Ti3Nb3Ge4 (Amm2)

The starting structure is a guess, made by putting other elements into another crystal's structure, and relaxing or resizing it with learned potentials.

We optimised the atoms and lattice with plane-wave r2SCAN in VASP, keeping the symmetry. For comparison we relaxed it with PBEsol (VASP) and the machine-learned potential SevenNet-l3i5.

Computing times, on virtual CPUs of a shared Intel Xeon server
Method | k-points | One run
r2SCAN (VASP) | 9×5×5 | not given
r2SCAN (GPAW) | 9×5×5 | 4 min on 8 CPUs
PBEsol (VASP) | 9×5×5 | not given
LAK (VASP) | 9×5×5 | not given
SevenNet-l3i5 | n/a | 1 s on 1 CPU
One run is the wall time to compute the 10-atom cell from scratch, at fixed geometry with those k-points, plus any analysis of its bands, orbitals and charges, which differs between methods.

The density of states is a broadened average over interpolated bands, and can be 20% or more from the value at the Fermi level itself.

Formation energy (eV/atom): r2SCAN gives −0.655, PBEsol gives −0.663, SevenNet-l3i5 gives −0.603
Volume per atom (Å³): r2SCAN gives 16.30, PBEsol gives 15.94, SevenNet-l3i5 gives 16.73
Bulk modulus (GPa): SevenNet-l3i5 gives 141
Density of states at E_F (states/eV per atom): r2SCAN gives 0.36, PBEsol gives 0.41

It has no band gap in r2SCAN, and the states at the Fermi level are mainly Ti d and Nb d.

At 0 K, SevenNet-l3i5 finds no imaginary vibration in a supercell of 20 atoms.

The crystal is orthorhombic (Amm2). Its primitive cell in JSON:
{"lattice_angstrom": [[-3.5088, 0.0, 0.0], [0.0, -4.8054, 4.834], [0.0, 4.8054, 4.834]], "species": ["Ti", "Ti", "Ti", "Ge", "Ge", "Ge", "Ge", "Nb", "Nb", "Nb"], "fractional": [[0.0, 0.0027, 0.0027], [0.0, 0.5024, 0.8426], [0.0, 0.8426, 0.5024], [0.5, 0.8046, 0.8046], [0.5, 0.5457, 0.5457], [0.5, 0.037, 0.302], [0.5, 0.302, 0.037], [0.0, 0.3431, 0.3431], [0.5, 0.1725, 0.671], [0.5, 0.671, 0.1725]]}